Relaxed structures from a DFT study of gaseous FeBr2(CO)2; name: dibromodicarbonyliron

They can include metastable forms and fragments. An ion may have rearranged or come apart. Learned potentials proposed many of the starting structures.

The neutral form of FeBr2(CO)2 (2 Br, 2 C, 1 Fe and 2 O atoms, quintet), relaxed in ωB97X-D3(BJ):
7
pbc="F F F"
Fe -0.479 0.132 0.562
Br -2.266 -1.334 0.354
Br 0.337 1.837 1.906
C -0.391 1 -1.398
O -0.437 1.507 -2.396
C 1.195 -1.204 0.46
O 2.042 -1.937 0.513

The cation of FeBr2(CO)2 (2 Br, 2 C, 1 Fe and 2 O atoms, charge +1, sextet), relaxed in ωB97X-D3(BJ):
7
pbc="F F F"
Fe -0.352 0.117 0.499
Br -2.182 -1.097 0.822
Br 0.295 1.736 1.872
C -0.566 1.038 -1.506
O -0.733 1.54 -2.486
C 1.347 -1.304 0.389
O 2.191 -2.029 0.411

The anion of FeBr2(CO)2 (2 Br, 2 C, 1 Fe and 2 O atoms, charge -1, quartet), relaxed in ωB97X-D3(BJ):
7
pbc="F F F"
Fe -0.45 0.142 0.55
Br -2.512 -1.135 0.65
Br 0.235 1.84 2.142
C -0.202 0.808 -1.243
O 0 1.154 -2.312
C 1.025 -1.063 0.234
O 1.903 -1.746 -0.022
